Relaxed surfaces of TiSc2O5 (Cmcm)

Miller indices refer to the conventional cell with roughly a = 3.9 Å, b = 10.1 Å, c = 10.3 Å. A slab's termination, or an adsorbate's site, needn't be the most stable one. Unless it was free, the lattice is the bulk crystal's, which may come from another functional.

A (110) slab with H added as an adsorbate (1 H, 30 O, 12 Sc and 6 Ti atoms, net moment 1 μB), relaxed in r2SCAN+U with the first 16 atoms held:
49
Lattice="5.4829 0 0 0 10.0733 0 0 0 24.3154" pbc="T T F"
O 1.445 5.987 6.227
O 1.447 9.131 6.225
O 1.848 2.523 6.47
Sc 2.775 0.603 6.825
Sc 2.776 4.444 6.824
Ti 2.346 7.56 6.887
O 3.748 6.259 7.151
O 3.745 8.861 7.159
O 4.711 1.207 7.284
O 4.709 3.837 7.286
Ti 0.475 2.521 7.781
Sc 0.064 5.7 7.753
Sc 0.066 9.416 7.754
O 1.581 0.789 8.378
O 1.581 4.257 8.377
O 1.218 7.559 8.353
O 5.363 5.871 9.821
O 5.364 9.24 9.815
O 0.255 2.526 9.91
Sc 1.39 0.64 10.407
Sc 1.389 4.404 10.411
Ti 0.969 7.56 10.391
O 2.247 6.255 10.817
O 2.239 8.865 10.838
O 3.251 1.217 10.986
O 3.248 3.833 11.018
Ti 4.505 2.516 11.42
Sc 4.091 5.698 11.416
Sc 4.095 9.429 11.414
O 5.193 7.56 11.846
O 0.14 0.862 12.003
O 0.157 4.17 12.032
O 4.26 2.51 13.499
O 3.868 5.797 13.459
O 3.909 9.334 13.452
Sc 5.465 0.645 14.045
Ti 5.019 7.576 14.002
Sc 5.357 4.439 14.058
O 0.874 6.165 14.43
O 1.792 1.296 14.613
O 0.836 8.933 14.569
Ti 3.207 2.442 15.016
Sc 2.72 9.434 15.017
Sc 2.716 5.787 15.09
O 1.504 3.774 15.355
O 3.494 7.583 15.455
O 3.997 4.113 15.573
O 4.103 0.992 15.672
H 0.967 3.465 16.095

A (110) slab with H added as an adsorbate (1 H, 30 O, 12 Sc and 6 Ti atoms, net moment 1 μB), relaxed in r2SCAN+U with the first 16 atoms held:
49
Lattice="5.4829 0 0 0 10.0733 0 0 0 24.3154" pbc="T T F"
O 1.445 5.987 6.227
O 1.447 9.131 6.225
O 1.848 2.523 6.47
Sc 2.775 0.603 6.825
Sc 2.776 4.444 6.824
Ti 2.346 7.56 6.887
O 3.748 6.259 7.151
O 3.745 8.861 7.159
O 4.711 1.207 7.284
O 4.709 3.837 7.286
Ti 0.475 2.521 7.781
Sc 0.064 5.7 7.753
Sc 0.066 9.416 7.754
O 1.581 0.789 8.378
O 1.581 4.257 8.377
O 1.218 7.559 8.353
O 5.358 5.876 9.811
O 5.362 9.244 9.819
O 0.256 2.52 9.908
Sc 1.389 0.64 10.413
Sc 1.38 4.403 10.408
Ti 0.971 7.558 10.394
O 2.241 6.25 10.815
O 2.233 8.865 10.874
O 3.247 1.21 10.994
O 3.237 3.822 10.989
Ti 4.5 2.524 11.406
Sc 4.091 5.682 11.402
Sc 4.107 9.428 11.426
O 5.193 7.555 11.845
O 0.126 0.853 12.009
O 0.125 4.185 12.005
O 3.838 5.795 13.436
O 4.277 2.519 13.485
O 3.977 9.309 13.493
Ti 4.917 7.467 14.012
Sc 5.405 0.746 14.061
Sc 5.409 4.39 14.076
O 1.807 1.165 14.464
O 0.786 6.24 14.506
O 1.669 3.777 14.803
Ti 3.107 2.54 14.93
Sc 2.681 5.67 15.041
O 0.674 8.966 15.092
Sc 2.795 9.499 15.075
O 3.454 7.574 15.455
O 4.024 4.098 15.584
O 4.025 0.988 15.655
H 0.292 8.815 15.965

A (110) slab with H added as an adsorbate (1 H, 30 O, 12 Sc and 6 Ti atoms, net moment 1 μB), relaxed in r2SCAN+U with the first 16 atoms held:
49
Lattice="5.4829 0 0 0 10.0733 0 0 0 24.3154" pbc="T T F"
O 1.445 5.987 6.227
O 1.447 9.131 6.225
O 1.848 2.523 6.47
Sc 2.775 0.603 6.825
Sc 2.776 4.444 6.824
Ti 2.346 7.56 6.887
O 3.748 6.259 7.151
O 3.745 8.861 7.159
O 4.711 1.207 7.284
O 4.709 3.837 7.286
Ti 0.475 2.521 7.781
Sc 0.064 5.7 7.753
Sc 0.066 9.416 7.754
O 1.581 0.789 8.378
O 1.581 4.257 8.377
O 1.218 7.559 8.353
O 5.368 5.87 9.825
O 5.351 9.246 9.81
O 0.259 2.527 9.913
Sc 1.369 0.649 10.409
Sc 1.405 4.414 10.402
Ti 0.97 7.56 10.396
O 2.253 6.265 10.846
O 2.223 8.878 10.836
O 3.228 1.235 10.988
O 3.265 3.85 11.003
Ti 4.498 2.521 11.415
Sc 4.109 5.699 11.438
Sc 4.082 9.433 11.4
O 5.189 7.567 11.851
O 0.092 0.854 12.002
O 0.19 4.179 12.021
O 3.874 9.32 13.438
O 4.264 2.582 13.49
O 3.937 5.756 13.494
Sc 0.079 4.43 14.034
Ti 5 7.591 14.017
Sc 5.368 0.646 14.053
O 1.761 1.285 14.386
O 0.901 6.235 14.441
O 0.757 8.977 14.668
Ti 3.046 2.446 14.867
O 1.784 3.861 15.017
Sc 2.725 5.789 15.049
Sc 2.677 9.431 15.008
O 3.479 7.61 15.457
O 3.962 1 15.641
O 4.232 4.143 15.747
H 4.748 4.024 16.549

A (110) slab with H added as an adsorbate (1 H, 30 O, 12 Sc and 6 Ti atoms, net moment 1 μB), relaxed in r2SCAN+U with the first 16 atoms held:
49
Lattice="5.4829 0 0 0 10.0733 0 0 0 24.3154" pbc="T T F"
O 1.445 5.987 6.227
O 1.447 9.131 6.225
O 1.848 2.523 6.47
Sc 2.775 0.603 6.825
Sc 2.776 4.444 6.824
Ti 2.346 7.56 6.887
O 3.748 6.259 7.151
O 3.745 8.861 7.159
O 4.711 1.207 7.284
O 4.709 3.837 7.286
Ti 0.475 2.521 7.781
Sc 0.064 5.7 7.753
Sc 0.066 9.416 7.754
O 1.581 0.789 8.378
O 1.581 4.257 8.377
O 1.218 7.559 8.353
O 5.358 5.873 9.812
O 5.36 9.245 9.814
O 0.262 2.521 9.925
Sc 1.383 0.642 10.413
Sc 1.38 4.402 10.411
Ti 0.993 7.559 10.375
O 2.249 6.249 10.82
O 2.252 8.865 10.815
O 3.242 1.213 11.015
O 3.239 3.827 11.005
Ti 4.497 2.521 11.43
Sc 4.101 5.687 11.416
Sc 4.104 9.427 11.42
O 5.231 7.557 11.847
O 0.13 0.834 12.017
O 0.12 4.212 12.012
O 4.291 2.52 13.477
O 3.882 5.868 13.471
O 3.882 9.248 13.471
Ti 5.083 7.556 13.935
Sc 5.448 0.639 14.08
Sc 5.439 4.4 14.077
O 1.767 3.789 14.617
O 0.822 6.191 14.628
O 0.844 8.912 14.58
O 1.746 1.248 14.722
Ti 3.179 2.518 14.941
Sc 2.682 5.563 15.004
Sc 2.692 9.542 15.013
O 4.075 0.953 15.617
O 4.055 4.078 15.628
O 3.566 7.557 15.672
H 4.106 7.548 16.469

A (110) slab with H added as an adsorbate (1 H, 30 O, 12 Sc and 6 Ti atoms, net moment 1 μB), relaxed in r2SCAN+U with the first 16 atoms held:
49
Lattice="5.4829 0 0 0 10.0733 0 0 0 24.3154" pbc="T T F"
O 1.445 5.987 6.227
O 1.447 9.131 6.225
O 1.848 2.523 6.47
Sc 2.775 0.603 6.825
Sc 2.776 4.444 6.824
Ti 2.346 7.56 6.887
O 3.748 6.259 7.151
O 3.745 8.861 7.159
O 4.711 1.207 7.284
O 4.709 3.837 7.286
Ti 0.475 2.521 7.781
Sc 0.064 5.7 7.753
Sc 0.066 9.416 7.754
O 1.581 0.789 8.378
O 1.581 4.257 8.377
O 1.218 7.559 8.353
O 5.359 5.888 9.814
O 5.347 9.23 9.809
O 0.264 2.523 9.933
Sc 1.365 0.668 10.412
Sc 1.395 4.388 10.4
Ti 0.984 7.561 10.385
O 2.246 6.259 10.816
O 2.228 8.874 10.801
O 3.242 3.831 11.033
O 3.21 1.235 11.052
Sc 4.098 5.679 11.397
Sc 4.079 9.444 11.384
Ti 4.495 2.518 11.509
O 5.199 7.559 11.896
O 0.097 0.835 11.999
O 0.159 4.212 11.995
O 3.9 5.78 13.44
O 3.853 9.259 13.404
O 4.374 2.576 13.545
Sc 0.005 4.367 14.014
Ti 4.986 7.582 13.968
Sc 5.344 0.66 14.07
O 0.803 6.27 14.393
O 0.719 8.841 14.519
O 1.637 1.159 14.719
O 1.741 3.911 14.888
Ti 3.004 2.441 15.019
Sc 2.667 5.761 14.95
Sc 2.668 9.451 14.977
O 3.615 7.561 15.342
O 3.989 0.828 15.593
O 4.177 4.281 15.738
H 4.616 4.247 16.589

A (110) slab (30 O, 12 Sc and 6 Ti atoms), relaxed in r2SCAN+U with the first 16 atoms held:
48
Lattice="5.4829 0 0 0 10.0733 0 0 0 24.3154" pbc="T T F"
O 1.445 5.987 6.227
O 1.447 9.131 6.225
O 1.848 2.523 6.47
Sc 2.775 0.603 6.825
Sc 2.776 4.444 6.824
Ti 2.346 7.56 6.887
O 3.748 6.259 7.151
O 3.745 8.861 7.159
O 4.711 1.207 7.284
O 4.709 3.837 7.286
Ti 0.475 2.521 7.781
Sc 0.064 5.7 7.753
Sc 0.066 9.416 7.754
O 1.581 0.789 8.378
O 1.581 4.257 8.377
O 1.218 7.559 8.353
O 5.358 5.891 9.819
O 5.359 9.227 9.818
O 0.261 2.522 9.904
Sc 1.382 0.646 10.408
Sc 1.382 4.4 10.407
Ti 0.984 7.559 10.4
O 2.241 6.252 10.829
O 2.241 8.865 10.827
O 3.239 1.215 10.986
O 3.239 3.829 10.984
Ti 4.496 2.522 11.414
Sc 4.098 5.68 11.408
Sc 4.099 9.435 11.406
O 5.219 7.559 11.909
O 0.121 0.854 11.995
O 0.122 4.189 11.994
O 3.899 5.823 13.437
O 3.899 9.293 13.435
O 4.263 2.522 13.461
Ti 5.005 7.559 14.032
Sc 5.416 0.664 14.061
Sc 5.417 4.38 14.061
O 0.772 6.243 14.525
O 0.77 8.873 14.529
O 1.736 1.22 14.655
O 1.733 3.821 14.666
Ti 3.136 2.52 14.927
Sc 2.705 5.637 14.99
Sc 2.705 9.478 14.989
O 3.635 7.558 15.344
O 4.035 0.949 15.589
O 4.036 4.095 15.587
